Relaxed structures from a DFT study of Cu substituting for Al at the coincidence interface of NiAl(110) with O-terminated α-quartz SiO2(0001)

They can include metastable forms and reference structures, such as a clean host or a free molecule. Learned potentials proposed many of the starting structures, and made any amorphous part.

A slab (Al91CuNi92O96Si40, net moment 1.6 μB), relaxed in r2SCAN with the first 54 atoms held:
320
Lattice="8.5906 0 0 0 20.2483 0 0 0 36.5" pbc="T T F"
Si 1.721 12.199 15.049
O 2.204 10.683 15.067
Si 1.805 7.101 15.336
Si 5.924 9.851 15.316
Si 1.688 17.089 15.341
Si 6.051 14.707 15.378
Si 6.151 19.43 15.353
Si 1.35 2.234 15.541
Si 5.831 4.633 15.468
O 5.475 0.411 16.125
O 1.165 8.38 16.137
O 6.087 8.532 16.229
O 5.422 11.062 16.289
O 6.557 13.489 16.318
O 2.344 15.921 16.283
O 1.01 3.581 16.354
O 2.326 6.003 16.386
O 5.229 15.69 16.383
O 0.728 17.831 16.438
O 6.41 18.176 16.367
O 6.87 3.853 16.504
Al 2.36 9.73 16.47
O 1.416 0.973 16.603
O 4.889 5.296 16.65
O 1.46 12.817 16.575
Al 8.49 4.444 17.481
Al 3.287 5 17.531
Al 5.874 12.322 17.498
Al 5.809 16.915 17.548
Al 3.006 16.685 17.829
Al 0.069 16.781 17.811
Al 0.117 0.612 17.944
Al 2.833 0.674 17.907
Al 5.644 0.659 17.853
Al 0.334 8.46 17.875
Al 0.188 12.48 17.932
Al 2.891 12.56 17.924
Ni 1.487 14.754 17.912
Al 5.774 8.43 17.958
Ni 4.417 14.513 18.017
Ni 7.367 14.653 18.017
Al 5.869 4.613 18.116
Ni 4.17 10.477 18.078
Ni 1.561 18.764 18.133
Ni 7.201 18.951 18.122
Ni 7.101 2.482 18.219
Ni 1.925 3.15 18.195
Ni 1.363 6.28 18.234
Ni 4.206 18.799 18.171
Ni 4.3 2.659 18.31
Ni 7.466 6.517 18.319
Ni 7.521 10.481 18.267
Ni 2.962 8.428 18.371
Ni 1.549 10.507 18.466
O 3.619 18.618 6.503
O 4.514 12.817 6.594
O 8.093 16.006 6.605
O 0.29 10.15 6.72
O 0.01 0.393 6.843
O 4.611 2.855 6.845
O 8.558 5.291 6.85
O 4.348 7.268 6.871
O 5.251 11.876 7.678
O 0.923 4.362 7.766
O 5.013 16.924 7.787
O 0.912 19.724 7.817
O 5.271 1.83 7.905
O 0.964 9.304 7.917
Si 7.526 16.323 8.049
Si 3.849 18.122 8.016
O 5.218 6.63 8.069
Si 4.05 12.869 8.143
Si 8.335 10.337 8.232
O 6.292 17.476 8.17
Si 8.288 0.368 8.429
Si 4.066 2.82 8.365
Si 8.297 5.2 8.44
Si 3.972 7.626 8.403
O 2.628 12.287 8.579
O 6.916 9.771 8.677
O 6.962 14.954 8.742
O 2.58 17.402 8.698
O 2.621 2.279 8.757
O 7.056 4.423 9.071
O 2.67 7.039 9.107
O 4.365 9.04 9.066
O 0.115 11.643 9.105
O 4.423 14.099 9.107
O 8.553 17.045 9.089
O 4.403 19.228 9.07
O 7.016 19.919 9.057
O 0.129 1.6 9.385
O 4.447 3.979 9.424
O 0.093 6.423 9.422
Si 5.734 9.573 9.749
Si 1.529 12.128 9.747
Si 5.807 14.618 9.795
Si 1.382 17.335 9.763
Si 5.695 19.638 9.929
Si 1.565 2.074 9.953
Si 5.845 4.387 10.13
Si 1.427 6.997 10.131
O 5.404 10.953 10.513
O 1.347 13.517 10.525
O 1.287 18.725 10.611
O 5.353 0.792 10.682
O 1.102 8.476 10.689
O 5.47 15.913 10.69
O 1.327 3.46 10.763
O 5.668 5.838 10.815
O 6.234 8.461 10.814
O 2.007 10.986 10.79
O 6.307 13.432 10.78
O 1.712 16.149 10.814
O 2.147 0.959 10.963
O 6 18.515 11.058
O 6.157 3.275 11.268
O 1.823 5.998 11.357
Si 1.655 9.666 11.635
Si 5.829 12.111 11.555
Si 1.588 14.736 11.551
Si 6.063 7.13 11.69
Si 5.788 17.074 11.746
Si 1.778 19.813 11.689
Si 5.726 1.824 11.849
Si 1.515 4.523 11.954
O 3.014 9.156 12.33
O 2.978 14.537 12.372
O 7.461 6.892 12.469
O 7.064 11.631 12.46
O 4.531 12.422 12.475
O 0.285 14.746 12.535
O 3.07 19.315 12.512
O 7.151 16.767 12.576
O 4.382 2.006 12.743
O 0.518 10.004 12.728
O 4.488 17.105 12.73
O 0.581 20.116 12.73
O 6.929 1.28 12.766
O 0.125 4.591 12.815
O 4.872 7.339 12.763
O 2.749 4.112 12.926
Si 3.886 13.626 13.338
Si 3.948 8.472 13.431
Si 8.174 15.881 13.443
Si 8.122 11.024 13.493
Si 3.876 18.368 13.533
Si 8.121 0.66 13.641
Si 8.047 5.868 13.562
Si 3.683 3.057 13.72
O 0.822 16.733 14.042
O 4.851 9.607 14.132
O 5.101 14.36 14.114
O 5.176 19.107 14.118
O 0.358 12.251 14.18
O 0.23 1.9 14.435
O 0.664 6.549 14.374
O 4.874 3.826 14.499
O 2.901 13.115 14.499
O 6.825 5.527 14.576
O 3.068 7.731 14.569
O 7.354 10.218 14.66
O 7.587 19.859 14.744
O 2.797 2.309 14.84
O 7.402 15.331 14.755
O 2.925 17.975 14.787
Ni 7.177 16.69 19.721
Ni 4.48 12.615 19.769
Ni 7.213 12.614 19.828
Ni 1.525 16.65 19.848
Ni 4.453 16.678 19.78
Ni 7.222 0.532 19.931
Al 0.12 14.62 19.903
Al 2.964 14.636 19.872
Al 5.851 14.644 19.901
Ni 1.516 0.437 19.99
Ni 4.36 0.492 19.997
Al 0.158 2.538 19.962
Ni 7.343 4.529 20.015
Ni 4.296 4.555 20.008
Al 5.81 6.529 20.035
Al 2.99 6.613 20.004
Ni 7.271 8.547 20.001
Al 5.836 10.588 19.982
Ni 1.553 12.591 20.021
Al 0.063 18.698 19.987
Al 5.801 18.742 19.991
Al 5.795 2.543 20.128
Ni 1.556 4.578 20.131
Ni 4.518 8.58 20.131
Al 2.918 18.689 20.058
Al 2.913 2.477 20.176
Al 0.158 6.573 20.215
Ni 1.482 8.595 20.249
Al 0.077 10.595 20.239
Al 3.061 10.558 20.17
Ni 1.545 14.633 21.888
Ni 7.242 14.642 21.923
Ni 4.416 14.656 21.897
Al 0.068 16.654 21.899
Al 2.976 16.654 21.904
Al 5.835 16.671 21.911
Al 0.076 0.472 22.009
Al 5.823 0.473 22.027
Ni 7.281 2.495 22.028
Ni 4.409 6.54 22.046
Al 0.08 12.637 22.015
Al 3.019 12.632 21.996
Al 5.82 12.635 21.956
Ni 1.487 18.681 22.018
Ni 4.404 18.673 21.995
Ni 7.244 18.69 22.009
Al 2.947 0.458 22.054
Ni 1.485 2.495 22.087
Ni 4.389 2.495 22.088
Al 0.104 4.526 22.102
Al 2.965 4.53 22.109
Al 5.828 4.52 22.056
Ni 7.23 6.525 22.087
Ni 1.589 6.559 22.134
Al 3.002 8.571 22.136
Al 5.864 8.562 22.11
Ni 1.571 10.605 22.14
Ni 4.457 10.598 22.112
Ni 7.201 10.624 22.108
Al 0.074 8.573 22.158
Al 0.105 14.641 23.949
Al 2.969 14.646 23.947
Ni 1.534 16.664 23.905
Ni 1.563 12.608 24.027
Ni 7.217 12.63 24.042
Al 5.819 14.657 23.962
Ni 4.404 16.684 23.973
Ni 7.236 16.668 23.995
Al 0.092 18.699 24.025
Al 2.948 18.702 24.009
Al 5.821 18.695 24.031
Ni 1.509 0.491 24.054
Ni 4.408 0.482 24.066
Ni 7.245 0.479 24.064
Al 0.081 2.511 24.099
Al 2.959 2.501 24.093
Al 5.837 2.495 24.096
Ni 1.531 4.544 24.126
Ni 4.417 4.506 24.104
Ni 7.247 4.532 24.125
Al 3.001 6.548 24.138
Al 5.823 6.539 24.134
Al 0.095 6.552 24.119
Ni 4.425 8.561 24.142
Al 0.093 10.602 24.101
Al 2.99 10.597 24.11
Al 5.838 10.605 24.13
Ni 4.42 12.622 24.091
Ni 1.534 8.58 24.163
Ni 7.261 8.567 24.164
Ni 7.285 14.672 25.95
Al 0.177 16.662 25.927
Al 0.093 12.629 25.994
Ni 1.544 14.621 25.972
Ni 4.353 14.684 25.954
Al 2.911 16.677 25.961
Ni 4.333 18.694 26.006
Ni 7.293 18.663 26.026
Al 5.829 0.415 26.113
Al 0.098 0.484 26.067
Al 2.957 0.484 26.06
Ni 1.534 2.494 26.087
Ni 4.411 2.493 26.134
Ni 7.242 2.5 26.125
Al 0.117 4.545 26.129
Al 2.963 4.52 26.112
Ni 1.561 6.569 26.102
Ni 7.242 6.552 26.149
Al 2.991 8.589 26.139
Ni 1.529 10.601 26.105
Ni 4.412 10.611 26.097
Ni 7.261 10.61 26.112
Al 2.998 12.622 26.112
Al 5.785 16.665 26.089
Ni 1.532 18.721 26.064
Al 5.821 4.53 26.158
Ni 4.402 6.56 26.201
Al 0.104 8.554 26.196
Al 5.821 8.58 26.152
Al 5.78 12.707 26.209
Ni 1.481 12.644 27.927
Ni 7.352 12.615 27.945
Ni 4.185 16.6 27.946
Ni 7.457 16.671 27.853
Ni 1.56 0.464 27.986
Ni 4.369 0.499 28.041
Ni 7.27 0.522 28.038
Ni 1.543 4.484 28.043
Ni 7.352 4.498 28.049
Ni 5.871 14.765 27.956
Ni 1.49 16.696 28.032
Ni 5.787 18.547 27.96
Ni 4.29 4.57 28.068
Ni 0.153 6.503 28.096
Ni 7.228 8.627 28.102
Ni 1.591 8.657 28.093
Ni 4.391 8.651 28.082
Al 0.073 14.602 28.061
Al 2.982 14.585 28.076
Al 0.056 18.784 28.104
Al 0.128 2.472 28.206
Al 2.954 2.495 28.224
Al 5.822 2.531 28.217
Al 5.85 10.643 28.163
Al 0.112 10.652 28.22
Al 2.966 10.687 28.164
Al 3.032 18.698 28.165
Al 2.859 6.582 28.255
Al 5.899 6.587 28.264
Al 5.864 16.742 29.574
Al 5.848 19.969 29.716
Cu 5.827 4.559 29.814
Al 0.126 8.014 29.794
Al 8.585 16.692 29.951

A slab (Al91CuNi92O96Si40, net moment 2 μB), relaxed in r2SCAN with the first 54 atoms held:
320
Lattice="8.5906 0 0 0 20.2483 0 0 0 36.5" pbc="T T F"
Si 1.721 12.199 15.049
O 2.204 10.683 15.067
Si 1.805 7.101 15.336
Si 5.924 9.851 15.316
Si 1.688 17.089 15.341
Si 6.051 14.707 15.378
Si 6.151 19.43 15.353
Si 1.35 2.234 15.541
Si 5.831 4.633 15.468
O 5.475 0.411 16.125
O 1.165 8.38 16.137
O 6.087 8.532 16.229
O 5.422 11.062 16.289
O 6.557 13.489 16.318
O 2.344 15.921 16.283
O 1.01 3.581 16.354
O 2.326 6.003 16.386
O 5.229 15.69 16.383
O 0.728 17.831 16.438
O 6.41 18.176 16.367
O 6.87 3.853 16.504
Al 2.36 9.73 16.47
O 1.416 0.973 16.603
O 4.889 5.296 16.65
O 1.46 12.817 16.575
Al 8.49 4.444 17.481
Al 3.287 5 17.531
Al 5.874 12.322 17.498
Al 5.809 16.915 17.548
Al 3.006 16.685 17.829
Al 0.069 16.781 17.811
Al 0.117 0.612 17.944
Al 2.833 0.674 17.907
Al 5.644 0.659 17.853
Al 0.334 8.46 17.875
Al 0.188 12.48 17.932
Al 2.891 12.56 17.924
Ni 1.487 14.754 17.912
Al 5.774 8.43 17.958
Ni 4.417 14.513 18.017
Ni 7.367 14.653 18.017
Al 5.869 4.613 18.116
Ni 4.17 10.477 18.078
Ni 1.561 18.764 18.133
Ni 7.201 18.951 18.122
Ni 7.101 2.482 18.219
Ni 1.925 3.15 18.195
Ni 1.363 6.28 18.234
Ni 4.206 18.799 18.171
Ni 4.3 2.659 18.31
Ni 7.466 6.517 18.319
Ni 7.521 10.481 18.267
Ni 2.962 8.428 18.371
Ni 1.549 10.507 18.466
O 3.619 18.618 6.502
O 4.515 12.817 6.594
O 8.096 16.003 6.606
O 0.293 10.147 6.722
O 0.007 0.393 6.843
O 4.614 2.854 6.846
O 8.557 5.292 6.85
O 4.348 7.269 6.87
O 5.253 11.877 7.678
O 0.923 4.362 7.765
O 5.016 16.925 7.785
O 0.911 19.725 7.816
O 5.273 1.83 7.908
O 0.967 9.303 7.92
Si 7.528 16.323 8.05
Si 3.851 18.122 8.015
O 5.218 6.63 8.068
Si 4.051 12.869 8.143
Si 8.337 10.337 8.233
O 6.294 17.476 8.169
Si 8.287 0.369 8.43
Si 4.067 2.82 8.366
Si 8.297 5.2 8.44
Si 3.972 7.627 8.402
O 2.631 12.287 8.58
O 6.918 9.771 8.678
O 6.963 14.955 8.744
O 2.583 17.401 8.698
O 2.621 2.279 8.758
O 7.057 4.423 9.072
O 2.67 7.04 9.106
O 4.366 9.041 9.064
O 0.116 11.644 9.105
O 4.424 14.1 9.107
O 8.556 17.044 9.089
O 4.404 19.229 9.069
O 7.017 19.919 9.06
O 0.129 1.601 9.385
O 4.448 3.98 9.424
O 0.094 6.423 9.421
Si 5.735 9.574 9.749
Si 1.53 12.128 9.747
Si 5.808 14.619 9.796
Si 1.385 17.335 9.763
Si 5.695 19.639 9.929
Si 1.565 2.075 9.953
Si 5.846 4.387 10.13
Si 1.428 6.998 10.13
O 5.403 10.954 10.512
O 1.348 13.519 10.524
O 1.29 18.726 10.61
O 5.352 0.793 10.682
O 1.102 8.477 10.688
O 5.469 15.914 10.69
O 1.327 3.462 10.762
O 5.67 5.838 10.815
O 6.234 8.462 10.814
O 2.007 10.987 10.791
O 6.307 13.433 10.781
O 1.714 16.15 10.816
O 2.147 0.96 10.964
O 5.998 18.516 11.059
O 6.157 3.275 11.268
O 1.823 5.999 11.357
Si 1.655 9.666 11.636
Si 5.829 12.111 11.555
Si 1.589 14.737 11.551
Si 6.063 7.13 11.69
Si 5.787 17.075 11.747
Si 1.778 19.814 11.689
Si 5.725 1.824 11.849
Si 1.515 4.524 11.953
O 3.014 9.156 12.33
O 2.978 14.537 12.372
O 7.461 6.893 12.469
O 7.064 11.63 12.46
O 4.531 12.421 12.476
O 0.285 14.747 12.534
O 3.07 19.316 12.513
O 7.15 16.767 12.577
O 4.382 2.006 12.743
O 0.517 10.003 12.729
O 4.487 17.105 12.731
O 0.58 20.116 12.729
O 6.929 1.28 12.766
O 0.124 4.592 12.814
O 4.872 7.339 12.763
O 2.749 4.113 12.926
Si 3.886 13.626 13.338
Si 3.948 8.472 13.431
Si 8.174 15.881 13.443
Si 8.122 11.023 13.493
Si 3.876 18.369 13.533
Si 8.121 0.66 13.641
Si 8.047 5.869 13.561
Si 3.683 3.058 13.72
O 0.822 16.733 14.042
O 4.851 9.607 14.132
O 5.102 14.36 14.113
O 5.176 19.108 14.118
O 0.359 12.251 14.18
O 0.23 1.899 14.435
O 0.664 6.548 14.374
O 4.873 3.827 14.5
O 2.901 13.115 14.5
O 6.825 5.527 14.576
O 3.068 7.731 14.569
O 7.354 10.219 14.66
O 7.587 19.859 14.744
O 2.796 2.309 14.84
O 7.402 15.331 14.755
O 2.925 17.975 14.787
Ni 7.175 16.691 19.711
Ni 4.482 12.613 19.768
Ni 7.215 12.615 19.834
Ni 1.526 16.651 19.844
Ni 4.455 16.678 19.774
Ni 7.221 0.532 19.931
Al 0.12 14.62 19.901
Al 2.967 14.634 19.872
Al 5.851 14.643 19.9
Ni 1.516 0.438 19.99
Ni 4.361 0.494 19.997
Al 0.158 2.541 19.964
Ni 7.338 4.53 20.024
Ni 4.3 4.556 20.019
Al 5.812 6.529 20.04
Al 2.99 6.612 20.007
Ni 7.273 8.545 19.995
Al 5.838 10.587 19.982
Ni 1.552 12.592 20.02
Al 0.062 18.7 19.984
Al 5.799 18.744 19.99
Al 5.795 2.546 20.131
Ni 1.558 4.578 20.139
Ni 4.518 8.579 20.128
Al 2.921 18.692 20.058
Al 2.914 2.48 20.179
Al 0.157 6.569 20.218
Ni 1.479 8.591 20.245
Al 0.077 10.594 20.239
Al 3.06 10.557 20.169
Ni 1.546 14.635 21.883
Ni 7.241 14.639 21.92
Ni 4.42 14.654 21.897
Al 0.063 16.655 21.882
Al 2.982 16.655 21.892
Al 5.835 16.672 21.898
Al 0.076 0.476 22.009
Al 5.825 0.478 22.028
Ni 7.282 2.504 22.03
Al 0.081 12.637 22.018
Al 3.019 12.632 21.994
Al 5.821 12.632 21.959
Ni 1.486 18.681 22.01
Ni 4.409 18.683 22.004
Ni 7.242 18.701 22.007
Al 2.946 0.46 22.052
Ni 1.483 2.495 22.091
Ni 4.391 2.499 22.097
Al 0.105 4.527 22.116
Al 2.964 4.529 22.125
Al 5.829 4.521 22.073
Ni 4.408 6.539 22.053
Ni 7.232 6.525 22.094
Ni 1.588 6.557 22.137
Al 2.998 8.569 22.132
Al 5.865 8.562 22.104
Ni 1.571 10.608 22.137
Ni 4.456 10.595 22.111
Ni 7.204 10.619 22.11
Al 0.078 8.572 22.156
Al 0.103 14.64 23.947
Al 2.967 14.645 23.94
Ni 1.53 16.66 23.871
Ni 1.562 12.615 24.033
Al 5.826 14.654 23.965
Ni 4.41 16.683 23.96
Ni 7.237 16.662 23.963
Al 0.09 18.693 24.02
Al 2.945 18.7 24.004
Al 5.83 18.692 24.041
Ni 1.505 0.485 24.054
Ni 4.41 0.471 24.058
Ni 7.249 0.464 24.068
Al 0.083 2.511 24.105
Al 2.952 2.5 24.098
Al 5.843 2.488 24.106
Ni 4.417 4.501 24.134
Al 2.997 6.544 24.147
Al 5.82 6.541 24.138
Al 0.101 6.551 24.128
Ni 4.42 8.568 24.128
Ni 7.262 8.574 24.149
Al 0.097 10.603 24.099
Al 2.987 10.599 24.108
Al 5.837 10.608 24.127
Ni 4.418 12.623 24.091
Ni 7.223 12.632 24.055
Ni 1.527 4.542 24.154
Ni 7.252 4.533 24.156
Ni 1.538 8.577 24.163
Ni 4.35 14.683 25.944
Al 0.175 16.658 25.888
Al 2.914 16.674 25.918
Al 2.942 0.478 26.046
Al 0.101 12.629 26.001
Ni 1.543 14.62 25.979
Ni 7.297 14.667 25.977
Ni 4.329 18.69 26.009
Al 5.83 0.405 26.119
Al 0.108 0.476 26.063
Ni 1.529 2.505 26.107
Ni 4.397 2.474 26.12
Ni 7.257 2.486 26.126
Al 2.974 4.517 26.149
Ni 1.566 6.562 26.128
Ni 7.242 6.554 26.133
Al 2.991 8.586 26.138
Al 5.82 8.585 26.139
Ni 1.529 10.598 26.108
Ni 4.408 10.612 26.091
Ni 7.266 10.615 26.108
Al 2.996 12.619 26.115
Al 5.79 16.666 26.054
Ni 1.529 18.717 26.057
Ni 7.31 18.66 26.062
Al 0.104 4.547 26.185
Al 5.82 4.52 26.181
Ni 4.4 6.554 26.201
Al 0.102 8.55 26.185
Al 5.781 12.702 26.2
Ni 7.422 16.666 27.777
Ni 7.355 12.636 27.942
Ni 1.48 12.651 27.935
Ni 4.198 16.598 27.899
Ni 1.538 16.671 27.922
Ni 1.55 0.454 27.994
Ni 4.315 0.488 28.017
Ni 7.325 0.473 28.026
Ni 5.839 14.714 27.95
Ni 5.77 18.565 27.99
Ni 1.566 4.486 28.07
Ni 0.114 6.475 28.104
Ni 1.573 8.639 28.089
Ni 4.389 8.669 28.073
Ni 7.238 8.662 28.09
Al 0.087 14.63 28.12
Al 2.99 14.582 28.072
Al 5.822 2.449 28.163
Al 0.12 2.475 28.228
Al 2.958 2.496 28.236
Ni 7.252 4.482 28.153
Ni 4.366 4.576 28.166
Al 5.907 6.65 28.225
Al 0.114 10.664 28.222
Al 2.956 10.68 28.165
Al 5.845 10.662 28.155
Al 0.088 18.717 28.168
Al 3.019 18.68 28.16
Al 2.88 6.587 28.27
Al 5.888 16.674 29.504
Al 5.815 20.079 29.685
Al 0.099 8.001 29.789
Cu 8.542 16.644 29.771
Al 5.827 4.54 29.997

A slab (Al91CuNi92O96Si40, net moment 1.6 μB), relaxed in r2SCAN with the first 54 atoms held:
320
Lattice="8.5906 0 0 0 20.2483 0 0 0 36.5" pbc="T T F"
Si 1.721 12.199 15.049
O 2.204 10.683 15.067
Si 1.805 7.101 15.336
Si 5.924 9.851 15.316
Si 1.688 17.089 15.341
Si 6.051 14.707 15.378
Si 6.151 19.43 15.353
Si 1.35 2.234 15.541
Si 5.831 4.633 15.468
O 5.475 0.411 16.125
O 1.165 8.38 16.137
O 6.087 8.532 16.229
O 5.422 11.062 16.289
O 6.557 13.489 16.318
O 2.344 15.921 16.283
O 1.01 3.581 16.354
O 2.326 6.003 16.386
O 5.229 15.69 16.383
O 0.728 17.831 16.438
O 6.41 18.176 16.367
O 6.87 3.853 16.504
Al 2.36 9.73 16.47
O 1.416 0.973 16.603
O 4.889 5.296 16.65
O 1.46 12.817 16.575
Al 8.49 4.444 17.481
Al 3.287 5 17.531
Al 5.874 12.322 17.498
Al 5.809 16.915 17.548
Al 3.006 16.685 17.829
Al 0.069 16.781 17.811
Al 0.117 0.612 17.944
Al 2.833 0.674 17.907
Al 5.644 0.659 17.853
Al 0.334 8.46 17.875
Al 0.188 12.48 17.932
Al 2.891 12.56 17.924
Ni 1.487 14.754 17.912
Al 5.774 8.43 17.958
Ni 4.417 14.513 18.017
Ni 7.367 14.653 18.017
Al 5.869 4.613 18.116
Ni 4.17 10.477 18.078
Ni 1.561 18.764 18.133
Ni 7.201 18.951 18.122
Ni 7.101 2.482 18.219
Ni 1.925 3.15 18.195
Ni 1.363 6.28 18.234
Ni 4.206 18.799 18.171
Ni 4.3 2.659 18.31
Ni 7.466 6.517 18.319
Ni 7.521 10.481 18.267
Ni 2.962 8.428 18.371
Ni 1.549 10.507 18.466
O 3.62 18.617 6.502
O 4.515 12.816 6.594
O 8.094 16.005 6.605
O 0.292 10.147 6.721
O 0.009 0.393 6.843
O 4.613 2.854 6.845
O 8.558 5.291 6.849
O 4.348 7.269 6.87
O 5.253 11.876 7.679
O 0.923 4.362 7.766
O 5.014 16.924 7.787
O 0.912 19.724 7.817
O 5.272 1.83 7.907
O 0.967 9.304 7.92
Si 7.527 16.323 8.05
Si 3.85 18.122 8.015
O 5.217 6.63 8.069
Si 4.051 12.869 8.143
Si 8.336 10.337 8.233
O 6.293 17.476 8.17
Si 8.288 0.368 8.43
Si 4.066 2.82 8.366
Si 8.297 5.2 8.44
Si 3.971 7.627 8.402
O 2.629 12.287 8.579
O 6.917 9.771 8.678
O 6.962 14.954 8.743
O 2.58 17.402 8.698
O 2.621 2.279 8.757
O 7.056 4.423 9.071
O 2.669 7.041 9.105
O 4.366 9.041 9.065
O 0.116 11.644 9.105
O 4.424 14.1 9.107
O 8.554 17.043 9.09
O 4.404 19.229 9.069
O 7.016 19.919 9.059
O 0.129 1.6 9.385
O 4.447 3.98 9.424
O 0.092 6.423 9.421
Si 5.735 9.573 9.749
Si 1.529 12.128 9.747
Si 5.807 14.618 9.796
Si 1.383 17.335 9.763
Si 5.695 19.638 9.929
Si 1.565 2.074 9.953
Si 5.846 4.386 10.13
Si 1.427 6.998 10.13
O 5.404 10.953 10.512
O 1.348 13.518 10.525
O 1.288 18.725 10.611
O 5.352 0.792 10.682
O 1.101 8.476 10.689
O 5.47 15.913 10.69
O 1.328 3.46 10.763
O 5.669 5.838 10.816
O 6.233 8.461 10.814
O 2.006 10.986 10.79
O 6.307 13.432 10.78
O 1.714 16.149 10.815
O 2.147 0.958 10.963
O 5.999 18.515 11.058
O 6.157 3.274 11.267
O 1.823 5.999 11.356
Si 1.655 9.666 11.636
Si 5.829 12.111 11.555
Si 1.589 14.736 11.551
Si 6.063 7.13 11.69
Si 5.788 17.074 11.746
Si 1.777 19.813 11.689
Si 5.725 1.824 11.849
Si 1.515 4.524 11.953
O 3.014 9.156 12.33
O 2.978 14.537 12.372
O 7.461 6.893 12.469
O 7.064 11.631 12.46
O 4.531 12.421 12.476
O 0.285 14.746 12.534
O 3.07 19.315 12.513
O 7.15 16.768 12.577
O 4.381 2.007 12.742
O 0.518 10.003 12.729
O 4.487 17.106 12.73
O 0.58 20.117 12.729
O 6.928 1.28 12.767
O 0.124 4.592 12.814
O 4.872 7.338 12.763
O 2.748 4.113 12.926
Si 3.886 13.626 13.338
Si 3.948 8.472 13.431
Si 8.174 15.881 13.443
Si 8.122 11.023 13.493
Si 3.876 18.369 13.533
Si 8.121 0.66 13.641
Si 8.047 5.869 13.561
Si 3.682 3.058 13.719
O 0.822 16.733 14.042
O 4.851 9.607 14.132
O 5.102 14.36 14.114
O 5.176 19.107 14.118
O 0.359 12.251 14.18
O 0.23 1.9 14.435
O 0.664 6.548 14.374
O 4.874 3.827 14.5
O 2.901 13.115 14.5
O 6.825 5.527 14.576
O 3.068 7.731 14.57
O 7.354 10.219 14.66
O 7.587 19.859 14.744
O 2.796 2.309 14.84
O 7.402 15.331 14.755
O 2.925 17.975 14.787
Ni 7.177 16.69 19.721
Ni 4.48 12.614 19.768
Ni 7.213 12.614 19.828
Ni 4.452 16.678 19.782
Ni 7.22 0.532 19.926
Al 0.12 14.621 19.904
Al 2.965 14.636 19.873
Al 5.851 14.644 19.901
Ni 1.525 16.651 19.85
Ni 1.516 0.437 19.987
Ni 4.361 0.493 19.992
Al 0.157 2.539 19.96
Ni 7.34 4.529 20.021
Ni 4.297 4.555 20.013
Al 5.811 6.529 20.038
Al 2.989 6.613 20.007
Ni 7.272 8.548 19.999
Al 5.836 10.588 19.98
Ni 1.553 12.592 20.019
Al 0.062 18.697 19.988
Al 5.801 18.741 19.991
Al 5.795 2.546 20.127
Ni 1.556 4.577 20.136
Ni 4.518 8.58 20.129
Al 2.919 18.688 20.059
Al 2.913 2.479 20.176
Al 0.156 6.571 20.217
Ni 1.48 8.593 20.247
Al 0.078 10.595 20.238
Al 3.06 10.557 20.169
Ni 1.546 14.635 21.89
Ni 7.241 14.642 21.925
Ni 4.416 14.655 21.897
Al 0.067 16.654 21.902
Al 2.977 16.655 21.909
Al 5.835 16.669 21.914
Al 0.068 0.471 21.997
Al 2.954 0.457 22.045
Al 5.824 0.473 22.021
Ni 7.279 2.498 22.025
Al 0.08 12.638 22.014
Al 3.019 12.632 21.994
Al 5.82 12.634 21.954
Ni 1.486 18.682 22.018
Ni 4.41 18.673 21.999
Ni 7.239 18.688 22.011
Ni 1.481 2.493 22.083
Ni 4.393 2.498 22.087
Al 0.099 4.527 22.11
Al 2.968 4.53 22.116
Al 5.828 4.52 22.067
Ni 4.41 6.54 22.051
Ni 7.229 6.525 22.094
Ni 1.587 6.556 22.136
Al 2.998 8.568 22.133
Al 5.865 8.561 22.106
Ni 1.571 10.607 22.137
Ni 4.456 10.595 22.109
Ni 7.202 10.621 22.106
Al 0.076 8.571 22.157
Al 2.97 14.647 23.948
Ni 1.535 16.666 23.912
Ni 1.504 0.488 24.015
Ni 1.563 12.609 24.026
Ni 7.218 12.627 24.038
Al 0.105 14.642 23.951
Al 5.819 14.655 23.961
Ni 4.41 16.686 23.983
Ni 7.23 16.668 24.006
Al 0.083 18.693 24.022
Al 2.958 18.698 24.007
Al 5.822 18.696 24.045
Ni 4.42 0.477 24.054
Ni 7.236 0.475 24.057
Al 0.079 2.514 24.097
Al 2.957 2.502 24.087
Al 5.839 2.492 24.103
Ni 1.53 4.544 24.127
Ni 4.423 4.5 24.13
Al 2.999 6.545 24.141
Al 5.82 6.536 24.142
Al 0.097 6.55 24.125
Ni 4.423 8.564 24.132
Al 0.094 10.601 24.098
Al 2.989 10.596 24.106
Al 5.837 10.604 24.126
Ni 4.42 12.62 24.088
Ni 7.242 4.53 24.154
Ni 1.535 8.576 24.164
Ni 7.261 8.569 24.155
Ni 7.279 14.671 25.95
Al 0.169 16.657 25.932
Al 0.123 0.474 26.013
Al 2.925 0.473 25.995
Al 0.094 12.628 25.991
Ni 1.546 14.621 25.976
Ni 4.359 14.685 25.954
Al 2.917 16.673 25.963
Ni 1.534 18.699 26.033
Ni 4.348 18.696 26.039
Ni 7.281 18.666 26.05
Al 5.83 0.432 26.145
Ni 1.533 2.509 26.09
Ni 4.379 2.479 26.113
Ni 7.273 2.495 26.119
Al 2.962 4.521 26.118
Al 0.119 4.55 26.145
Ni 7.237 6.542 26.144
Ni 1.566 6.569 26.115
Al 2.994 8.585 26.136
Al 5.82 8.576 26.145
Ni 1.528 10.596 26.102
Ni 4.411 10.608 26.091
Ni 7.263 10.607 26.107
Al 2.998 12.619 26.109
Al 5.788 16.676 26.108
Al 5.815 4.492 26.198
Ni 4.401 6.549 26.202
Al 0.098 8.547 26.191
Al 5.78 12.701 26.202
Ni 1.483 12.642 27.924
Ni 7.35 12.611 27.941
Ni 4.19 16.605 27.948
Ni 7.456 16.685 27.868
Ni 4.218 0.45 27.955
Ni 1.555 0.477 27.957
Ni 7.413 0.476 27.971
Ni 1.556 4.483 28.049
Ni 5.87 14.75 27.951
Ni 1.493 16.667 28.028
Ni 7.315 4.509 28.096
Ni 4.305 4.608 28.12
Ni 0.133 6.489 28.1
Ni 1.583 8.65 28.084
Ni 7.227 8.634 28.101
Ni 4.393 8.656 28.077
Al 0.066 14.596 28.054
Al 2.994 14.577 28.073
Ni 5.797 18.616 28.069
Al 0.103 18.755 28.101
Cu 5.812 2.392 28.167
Al 0.107 2.489 28.214
Al 2.993 2.509 28.227
Al 5.902 6.608 28.249
Al 5.847 10.645 28.159
Al 0.113 10.652 28.216
Al 2.963 10.682 28.161
Al 2.998 18.669 28.172
Al 2.861 6.591 28.268
Al 5.808 0.149 29.581
Al 5.859 16.681 29.56
Al 5.815 4.168 29.82
Al 0.123 8.013 29.788
Al 0.012 16.658 29.956
